Relaxed structures: Fddd Sc2S3(001) on R-3 Ba2BiSbO6(01-12)

3 cells of Sc2S3(001) on 3 of Ba2BiSbO6(01-12), with [110] along [2-1-10]; the film is strained by −0.1% and −4.8% in the plane and +1.4% along its normal. The learned potential PET-MAD placed the film on the substrate, for up to three pairs of terminations. DFT then relaxed up to 6 Å on each side of the interface, with the rest of the substrate held and the rest of the film rigid, and the same atoms of each slab alone.

The interface (30 Ba, 15 Bi, 90 O, 72 S, 15 Sb and 48 Sc atoms), relaxed in r2SCAN+rVV10:
270
Lattice="0 6.0659 0 -18.0434 0 0 0 0 57.6" pbc="T T F"
O -15.021 2.835 7.277
O -9.007 2.835 7.277
O -2.992 2.835 7.277
Ba -12.389 2.922 7.458
Ba -6.375 2.922 7.458
Ba -0.361 2.922 7.458
O -16.774 4.339 9.091
O -10.759 4.339 9.091
O -4.745 4.339 9.091
Sb -15.247 3.008 9.17
Sb -9.233 3.008 9.17
Sb -3.218 3.008 9.17
O -13.747 4.401 9.231
O -7.732 4.401 9.231
O -1.718 4.401 9.231
Bi -12.23 6.025 9.184
Bi -6.215 6.025 9.184
Bi -0.201 6.025 9.184
O -16.691 1.627 9.427
O -10.677 1.627 9.427
O -4.662 1.627 9.427
O -13.748 1.657 9.534
O -7.733 1.657 9.534
O -1.719 1.657 9.534
O -15.3 3.295 11.158
O -9.285 3.295 11.158
O -3.271 3.295 11.158
Ba -15.246 6.058 11.197
Ba -9.232 6.058 11.197
Ba -3.217 6.058 11.197
Ba -12.22 3.034 11.296
Ba -6.206 3.034 11.296
Ba -0.191 3.034 11.296
O -12.156 5.795 11.326
O -6.142 5.795 11.326
O -0.128 5.795 11.326
O -13.731 1.25 13.19
O -7.717 1.25 13.19
O -1.702 1.25 13.19
O -16.941 1.538 13.161
O -10.927 1.538 13.161
O -4.912 1.538 13.161
Sb -12.184 0 13.378
Sb -6.17 0 13.378
Sb -0.155 0 13.378
Bi -15.191 3.033 13.378
Bi -9.177 3.033 13.378
Bi -3.162 3.033 13.378
O -13.441 4.528 13.596
O -7.427 4.528 13.596
O -1.412 4.528 13.596
O -16.651 4.816 13.567
O -10.637 4.816 13.567
O -4.622 4.816 13.567
O -12.181 0.288 15.356
O -6.166 0.288 15.356
O -0.152 0.288 15.356
Ba -15.156 0 15.507
Ba -9.142 0 15.507
Ba -3.127 0 15.507
Ba -12.167 3.033 15.52
Ba -6.153 3.033 15.52
Ba -0.139 3.033 15.52
O -15.143 2.745 15.672
O -9.129 2.745 15.672
O -3.114 2.745 15.672
O -13.882 4.571 17.432
O -7.868 4.571 17.432
O -1.853 4.571 17.432
O -16.687 4.283 17.461
O -10.672 4.283 17.461
O -4.658 4.283 17.461
Bi -12.132 0 17.649
Bi -6.118 0 17.649
Bi -0.103 0 17.649
Sb -15.14 3.033 17.649
Sb -9.125 3.033 17.649
Sb -3.111 3.033 17.649
O -13.592 1.783 17.837
O -7.578 1.783 17.837
O -1.563 1.783 17.837
O -16.397 1.495 17.866
O -10.382 1.495 17.866
O -4.368 1.495 17.866
O -15.136 3.321 19.626
O -9.122 3.321 19.626
O -3.107 3.321 19.626
Ba -15.123 0 19.791
Ba -9.108 0 19.791
Ba -3.094 0 19.791
Ba -12.097 3.033 19.778
Ba -6.083 3.033 19.778
Ba -0.068 3.033 19.778
O -12.084 5.778 19.943
O -6.07 5.778 19.943
O -0.055 5.778 19.943
O -13.628 1.25 21.732
O -7.614 1.25 21.732
O -1.599 1.25 21.732
O -16.838 1.538 21.703
O -10.824 1.538 21.703
O -4.809 1.538 21.703
Sb -12.081 0 21.92
Sb -6.066 0 21.92
Sb -0.052 0 21.92
Bi -15.088 3.033 21.92
Bi -9.073 3.033 21.92
Bi -3.059 3.033 21.92
O -13.338 4.528 22.137
O -7.323 4.528 22.137
O -1.309 4.528 22.137
O -16.548 4.816 22.108
O -10.533 4.816 22.108
O -4.519 4.816 22.108
Ba -9.02 0.062 24.029
O -6.085 0.223 23.986
O -0.093 0.189 24.006
O -12.027 0.28 24.002
Ba -0.08 3.034 24.002
Ba -11.995 3.069 23.992
Ba -15.035 0.014 24.087
O -15.033 2.795 24.068
Ba -6.013 3.041 24.055
O -9.139 2.77 24.159
O -2.938 3.004 24.154
Ba -3.044 5.966 24.154
O -7.649 4.57 25.578
O -4.429 1.484 25.774
O -16.496 4.394 25.784
O -13.609 4.462 25.807
O -10.53 4.467 25.869
O -16.506 1.648 26.017
Sb -15.045 3.054 26.008
Bi -12 0.084 26.133
Bi -0.01 0.062 26.141
O -13.576 1.716 26.06
O -1.496 1.665 26.109
Sb -8.974 3.192 26.132
O -4.588 4.245 26.092
Bi -6.084 0.055 26.177
O -7.456 1.903 26.238
Sb -3.099 2.916 26.16
O -1.691 4.356 26.208
O -10.407 1.79 26.393
Ba -17.905 3.145 27.788
Ba -12.202 3.166 27.8
O -15.074 3.192 27.978
O -8.691 3.92 28.009
O -3.387 2.397 28.083
Ba -6.016 3.123 28.288
Sc -9.008 4.851 29.72
S -7.62 0.905 29.793
Sc -3.026 1.433 29.758
S -4.413 5.382 29.792
S -16.615 1.145 29.946
S -13.463 5.164 29.949
Sc -15.051 3.161 29.951
S -10.599 2.976 30.182
S -1.43 3.316 30.193
Sc -6.016 0.11 31.602
S -4.543 2.222 31.592
S -7.49 4.068 31.569
Sc -15.037 0.122 31.677
S -1.605 0.251 31.682
Sc -8.972 1.997 31.72
S -13.572 2.146 31.711
S -16.509 4.164 31.726
Sc -3.059 4.298 31.727
S -10.417 6.038 31.665
Sc -0.001 2.135 31.838
Sc -12.027 4.165 31.831
S -7.501 1.068 33.535
S -4.531 5.226 33.539
S -16.487 1.105 33.577
Sc -3.034 1.178 33.584
S -10.443 3.081 33.576
Sc -15.034 3.152 33.618
S -1.585 3.215 33.581
Sc -8.996 5.118 33.578
S -13.581 5.199 33.572
Sc -15.034 0.117 35.435
Sc -9.02 2.139 35.435
Sc -3.005 4.161 35.435
S -10.486 0.091 35.484
S -1.539 0.143 35.483
S -4.472 2.113 35.484
S -13.568 2.165 35.483
S -16.501 4.135 35.484
S -7.553 4.187 35.483
S -16.488 1.107 37.311
Sc -12.029 1.127 37.258
S -7.566 1.147 37.31
Sc -3.005 1.129 37.338
S -10.473 3.129 37.311
Sc -6.015 3.15 37.258
Sc -15.034 3.151 37.338
S -1.552 3.169 37.31
S -13.581 5.191 37.31
Sc -9.02 5.173 37.338
S -4.459 5.151 37.311
Sc 0 5.171 37.258
S -10.563 0.129 39.113
S -1.464 0.107 39.115
S -13.493 2.13 39.115
S -4.549 2.151 39.113
S -16.578 4.173 39.113
S -7.479 4.151 39.115
Sc -15.035 0.118 39.2
Sc -9.021 2.14 39.2
Sc -3.006 4.162 39.2
Sc -12.029 1.127 40.995
Sc -6.014 3.149 40.995
Sc 0 5.171 40.995
S -16.499 1.117 41.082
S -7.557 1.14 41.082
S -10.485 3.139 41.082
S -1.543 3.162 41.082
S -13.572 5.184 41.082
S -4.47 5.161 41.082
Sc -15.037 0.115 42.94
S -10.574 0.135 42.885
Sc -6.013 0.116 42.856
S -1.452 0.096 42.886
S -13.481 2.118 42.886
Sc -9.022 2.137 42.94
Sc 0.001 2.138 42.856
S -4.559 2.157 42.885
S -7.466 4.139 42.886
S -16.588 4.179 42.885
Sc -12.028 4.16 42.856
Sc -3.008 4.159 42.94
S -7.48 1.101 44.714
S -16.576 1.154 44.712
S -1.466 3.123 44.714
S -10.562 3.176 44.712
S -13.495 5.146 44.714
S -4.547 5.198 44.712
Sc -12.027 1.126 44.761
Sc -6.013 3.148 44.761
Sc 0.001 5.17 44.761
Sc -6.014 0.117 46.552
Sc 0 2.139 46.552
Sc -12.028 4.161 46.552
S -10.556 0.128 46.653
S -1.471 0.107 46.652
S -13.5 2.129 46.652
S -4.541 2.15 46.653
S -16.57 4.172 46.653
S -7.486 4.151 46.652
S -16.545 1.124 48.419
S -7.519 1.134 48.418
S -10.531 3.146 48.419
S -1.504 3.156 48.418
S -13.533 5.178 48.418
S -4.516 5.168 48.419
Sc -12.032 1.131 48.526
Sc -3.011 1.129 48.526
Sc -15.04 3.151 48.526
Sc -6.017 3.153 48.526
Sc -9.026 5.173 48.526
Sc -0.003 5.175 48.526
Sc -6.018 0.12 50.063
Sc -0.004 2.142 50.063
Sc -12.033 4.164 50.063
S -10.587 0.026 50.322
S -1.449 0.207 50.319
S -4.572 2.048 50.322
S -13.478 2.229 50.319
S -16.601 4.07 50.322
S -7.463 4.251 50.319

The strained slab of Fddd Sc2S3(001) alone (72 S and 48 Sc atoms), relaxed in r2SCAN+rVV10:
120
Lattice="0 6.0659 0 -18.0434 0 0 0 0 33.6" pbc="T T F"
S -7.566 1.04 6.578
S -16.474 1.222 6.58
S -1.55 3.064 6.577
S -10.461 3.242 6.58
S -13.579 5.086 6.578
S -4.446 5.265 6.581
Sc -2.997 1.134 6.838
Sc -15.026 3.156 6.836
Sc -9.012 5.177 6.837
Sc -15.027 0.122 8.376
Sc -6.006 0.12 8.37
Sc -18.035 2.142 8.369
Sc -9.012 2.144 8.376
Sc -12.02 4.163 8.369
Sc -2.997 4.167 8.376
S -10.515 0.125 8.481
S -1.495 0.114 8.479
S -13.525 2.137 8.48
S -4.501 2.148 8.481
S -16.529 4.169 8.48
S -7.511 4.158 8.481
S -16.494 1.121 10.244
S -7.539 1.143 10.242
S -10.479 3.143 10.243
S -1.524 3.165 10.243
S -13.553 5.187 10.242
S -4.465 5.165 10.243
Sc -2.995 1.132 10.346
Sc -15.024 3.154 10.346
Sc -9.01 5.176 10.346
Sc -15.023 0.119 12.136
Sc -9.008 2.142 12.136
Sc -2.994 4.163 12.136
S -10.475 0.093 12.185
S -1.528 0.145 12.184
S -4.46 2.115 12.185
S -13.556 2.167 12.184
S -16.489 4.137 12.185
S -7.542 4.189 12.184
S -16.477 1.109 14.011
Sc -12.018 1.13 13.959
S -7.555 1.149 14.011
Sc -2.994 1.131 14.039
S -10.462 3.131 14.011
Sc -15.023 3.153 14.039
Sc -6.003 3.152 13.959
S -1.54 3.171 14.011
Sc -18.032 5.174 13.959
S -13.569 5.193 14.011
Sc -9.008 5.175 14.039
S -4.448 5.154 14.011
S -10.552 0.132 15.814
S -1.453 0.11 15.816
S -13.482 2.132 15.816
S -4.537 2.154 15.814
S -16.566 4.175 15.814
S -7.467 4.154 15.816
Sc -15.024 0.12 15.901
Sc -9.009 2.142 15.901
Sc -2.995 4.164 15.901
Sc -12.017 1.129 17.696
Sc -6.003 3.151 17.696
Sc -18.032 5.173 17.696
S -16.488 1.119 17.783
S -7.546 1.142 17.783
S -10.473 3.141 17.783
S -1.531 3.164 17.783
S -13.56 5.186 17.783
S -4.459 5.163 17.783
Sc -15.025 0.118 19.64
S -10.562 0.137 19.585
Sc -6.002 0.118 19.557
S -1.441 0.098 19.587
Sc -18.031 2.14 19.557
S -13.47 2.12 19.587
Sc -9.011 2.14 19.64
S -4.548 2.159 19.585
S -7.455 4.142 19.587
S -16.577 4.181 19.585
Sc -12.016 4.162 19.557
Sc -2.996 4.162 19.64
S -7.469 1.104 21.415
S -16.565 1.157 21.413
S -1.455 3.126 21.415
S -10.55 3.178 21.413
S -13.483 5.148 21.415
S -4.536 5.2 21.413
Sc -12.016 1.129 21.462
Sc -6.002 3.151 21.462
Sc -18.031 5.173 21.462
Sc -6.003 0.119 23.253
Sc -18.032 2.141 23.253
Sc -12.017 4.163 23.253
S -10.544 0.13 23.354
S -1.46 0.11 23.353
S -13.489 2.131 23.353
S -4.53 2.152 23.354
S -16.559 4.174 23.354
S -7.474 4.154 23.353
S -16.534 1.126 25.12
S -7.507 1.136 25.119
S -10.519 3.148 25.12
S -1.493 3.158 25.119
S -13.522 5.18 25.119
S -4.505 5.17 25.12
Sc -12.02 1.133 25.227
Sc -3 1.131 25.226
Sc -15.029 3.153 25.226
Sc -6.006 3.155 25.227
Sc -18.035 5.177 25.227
Sc -9.014 5.175 25.226
Sc -6.007 0.122 26.764
Sc -18.036 2.144 26.764
Sc -12.021 4.166 26.764
S -10.575 0.028 27.023
S -1.437 0.209 27.02
S -4.561 2.05 27.023
S -13.466 2.231 27.02
S -16.59 4.072 27.023
S -7.452 4.253 27.02

The interface (30 Ba, 15 Bi, 90 O, 72 S, 15 Sb and 48 Sc atoms), relaxed in r2SCAN+rVV10:
270
Lattice="0 6.0659 0 -18.0434 0 0 0 0 57.6" pbc="T T F"
O -15.204 2.668 7.055
O -9.19 2.668 7.055
O -3.176 2.668 7.055
Ba -15.212 0.134 7.23
Ba -9.198 0.134 7.23
Ba -3.183 0.134 7.23
Sb -15.213 3.022 8.936
Sb -9.199 3.022 8.936
Sb -3.184 3.022 8.936
O -16.594 4.496 8.911
O -13.868 4.534 8.915
O -10.58 4.496 8.911
O -7.853 4.534 8.915
O -4.565 4.496 8.911
O -1.839 4.534 8.915
Bi -12.208 6.042 8.956
Bi -6.193 6.042 8.956
Bi -0.179 6.042 8.956
O -16.567 1.519 9.263
O -13.837 1.537 9.262
O -10.552 1.519 9.263
O -7.823 1.537 9.262
O -4.538 1.519 9.263
O -1.808 1.537 9.262
Ba -12.214 3.008 10.946
Ba -6.199 3.008 10.946
Ba -0.185 3.008 10.946
O -15.201 3.269 10.931
O -9.186 3.269 10.931
O -3.172 3.269 10.931
O -12.191 5.77 11.096
O -6.177 5.77 11.096
O -0.163 5.77 11.096
Ba -15.229 6.026 11.077
Ba -9.215 6.026 11.077
Ba -3.2 6.026 11.077
O -16.941 1.538 12.932
O -10.927 1.538 12.932
O -4.912 1.538 12.932
O -13.731 1.25 12.961
O -7.717 1.25 12.961
O -1.702 1.25 12.961
Sb -12.184 0 13.149
Sb -6.17 0 13.149
Sb -0.155 0 13.149
Bi -15.191 3.033 13.149
Bi -9.177 3.033 13.149
Bi -3.162 3.033 13.149
O -16.651 4.816 13.338
O -10.637 4.816 13.338
O -4.622 4.816 13.338
O -13.441 4.528 13.367
O -7.427 4.528 13.367
O -1.412 4.528 13.367
O -12.181 0.288 15.127
O -6.166 0.288 15.127
O -0.152 0.288 15.127
Ba -15.156 0 15.278
Ba -9.142 0 15.278
Ba -3.127 0 15.278
Ba -12.167 3.033 15.292
Ba -6.153 3.033 15.292
Ba -0.139 3.033 15.292
O -15.143 2.745 15.443
O -9.129 2.745 15.443
O -3.114 2.745 15.443
O -16.687 4.283 17.232
O -10.672 4.283 17.232
O -4.658 4.283 17.232
O -13.882 4.571 17.203
O -7.868 4.571 17.203
O -1.853 4.571 17.203
Bi -12.132 0 17.42
Bi -6.118 0 17.42
Bi -0.103 0 17.42
Sb -15.14 3.033 17.42
Sb -9.125 3.033 17.42
Sb -3.111 3.033 17.42
O -16.397 1.495 17.637
O -10.382 1.495 17.637
O -4.368 1.495 17.637
O -13.592 1.783 17.608
O -7.578 1.783 17.608
O -1.563 1.783 17.608
O -15.136 3.321 19.398
O -9.122 3.321 19.398
O -3.107 3.321 19.398
Ba -12.097 3.033 19.549
Ba -6.083 3.033 19.549
Ba -0.068 3.033 19.549
Ba -15.123 0 19.562
Ba -9.108 0 19.562
Ba -3.094 0 19.562
O -12.084 5.778 19.714
O -6.07 5.778 19.714
O -0.055 5.778 19.714
O -13.628 1.25 21.503
O -7.614 1.25 21.503
O -1.599 1.25 21.503
O -16.838 1.538 21.474
O -10.824 1.538 21.474
O -4.809 1.538 21.474
Sb -12.081 0 21.691
Sb -6.066 0 21.691
Sb -0.052 0 21.691
Bi -15.088 3.033 21.691
Bi -9.073 3.033 21.691
Bi -3.059 3.033 21.691
O -13.338 4.528 21.908
O -7.323 4.528 21.908
O -1.309 4.528 21.908
O -16.548 4.816 21.879
O -10.533 4.816 21.879
O -4.519 4.816 21.879
Ba -9.049 0.026 23.731
Ba -15.039 0.097 23.745
O -5.98 0.218 23.756
O -0.035 0.25 23.8
O -12.121 0.295 23.752
Ba -3.024 6.055 23.795
O -9.122 2.827 23.856
O -15.192 2.877 23.918
O -3.024 2.873 23.916
Ba -12.043 3.052 23.869
Ba -6.012 3.063 23.901
Ba -0.003 3.095 23.934
O -13.657 4.573 25.431
O -10.476 4.542 25.547
O -7.701 4.527 25.49
O -7.636 1.554 25.744
O -16.341 4.727 25.675
O -10.38 1.486 25.813
O -4.378 1.483 25.832
Sb -9.056 3.004 25.818
O -4.359 4.426 25.795
O -1.624 4.427 25.775
Bi -12.07 0.006 25.898
Bi -6.069 0.05 25.898
Bi -0.01 0.078 25.935
O -1.689 1.506 25.879
Sb -3.034 2.952 25.919
Sb -15.041 3.243 25.902
O -13.762 1.722 25.976
O -16.532 1.879 26.064
Ba -9.057 5.839 27.499
Ba -2.986 5.837 27.649
Ba -15.177 0.459 27.74
O -9.041 3.311 27.66
O -3.075 2.89 27.946
O -14.831 3.714 27.902
Sc -2.973 2.641 29.907
Sc -14.718 3.933 29.88
S -13.337 0.115 30.093
S -16.445 2.143 30.13
S -1.317 4.524 30.092
S -4.412 0.496 30.153
S -7.458 2.264 30.175
S -10.247 4.551 30.199
Sc -8.877 0.413 30.712
S -16.213 5.174 31.711
S -1.471 1.5 31.768
Sc -14.886 1.2 31.878
S -13.344 3.231 31.91
Sc -17.888 3.361 31.855
S -4.346 3.472 31.898
Sc -2.83 5.498 31.88
Sc -5.828 1.453 31.987
Sc -8.841 3.406 32.003
Sc -11.902 5.316 31.981
S -10.432 1.405 32.204
S -7.303 5.405 32.164
S -16.351 2.265 33.721
S -1.357 4.454 33.724
S -13.435 0.265 33.765
S -4.282 0.391 33.768
S -7.373 2.401 33.837
Sc -2.811 2.421 33.779
Sc -14.906 4.298 33.769
S -10.334 4.377 33.831
Sc -8.852 0.352 33.977
Sc -14.872 1.349 35.67
S -10.324 1.323 35.719
S -1.377 1.375 35.718
S -4.31 3.345 35.719
S -13.406 3.397 35.718
Sc -8.858 3.371 35.67
S -16.339 5.367 35.719
S -7.392 5.419 35.718
Sc -2.844 5.393 35.67
Sc -17.882 0.338 37.493
S -4.297 0.318 37.546
S -13.419 0.357 37.546
S -16.326 2.34 37.546
Sc -11.867 2.36 37.493
S -7.404 2.379 37.546
S -10.312 4.362 37.546
Sc -5.853 4.382 37.493
S -1.39 4.401 37.546
Sc -8.858 0.339 37.574
Sc -2.843 2.361 37.574
Sc -14.872 4.383 37.574
S -10.402 1.361 39.349
S -4.387 3.383 39.349
S -16.416 5.405 39.349
S -1.302 1.34 39.351
Sc -14.873 1.35 39.435
S -13.331 3.362 39.351
Sc -8.859 3.372 39.435
S -7.317 5.384 39.351
Sc -2.845 5.394 39.435
Sc -17.881 0.337 41.231
Sc -11.867 2.359 41.231
Sc -5.852 4.381 41.231
S -4.309 0.327 41.318
S -13.41 0.35 41.318
S -16.337 2.349 41.318
S -7.395 2.372 41.318
S -10.323 4.371 41.318
S -1.381 4.394 41.318
Sc -5.851 1.348 43.092
S -1.29 1.328 43.122
S -10.412 1.367 43.12
S -13.319 3.35 43.122
Sc -17.88 3.37 43.092
S -4.397 3.389 43.12
S -16.426 5.411 43.12
Sc -11.866 5.392 43.092
S -7.305 5.372 43.122
Sc -14.875 1.348 43.175
Sc -8.86 3.37 43.175
Sc -2.846 5.392 43.175
S -13.333 0.312 44.949
S -4.386 0.364 44.947
S -7.319 2.334 44.949
S -16.415 2.386 44.947
S -10.4 4.409 44.947
S -1.304 4.356 44.949
Sc -17.88 0.337 44.997
Sc -11.866 2.359 44.997
Sc -5.851 4.381 44.997
Sc -5.852 1.349 46.787
Sc -17.881 3.371 46.787
Sc -11.867 5.393 46.787
S -1.309 1.339 46.888
S -10.394 1.36 46.889
S -13.338 3.361 46.888
S -4.379 3.382 46.889
S -16.408 5.404 46.889
S -7.324 5.383 46.888
S -13.371 0.344 48.653
S -4.354 0.334 48.655
S -16.383 2.356 48.655
S -7.357 2.366 48.653
S -10.369 4.378 48.655
S -1.343 4.388 48.653
Sc -17.884 0.341 48.761
Sc -8.864 0.339 48.761
Sc -11.87 2.363 48.761
Sc -2.85 2.361 48.761
Sc -14.879 4.383 48.761
Sc -5.855 4.385 48.761
Sc -5.856 1.352 50.298
Sc -17.885 3.374 50.298
Sc -11.871 5.396 50.298
S -10.425 1.258 50.557
S -1.287 1.439 50.555
S -4.41 3.28 50.557
S -13.316 3.461 50.555
S -16.439 5.302 50.557
S -7.301 5.483 50.555
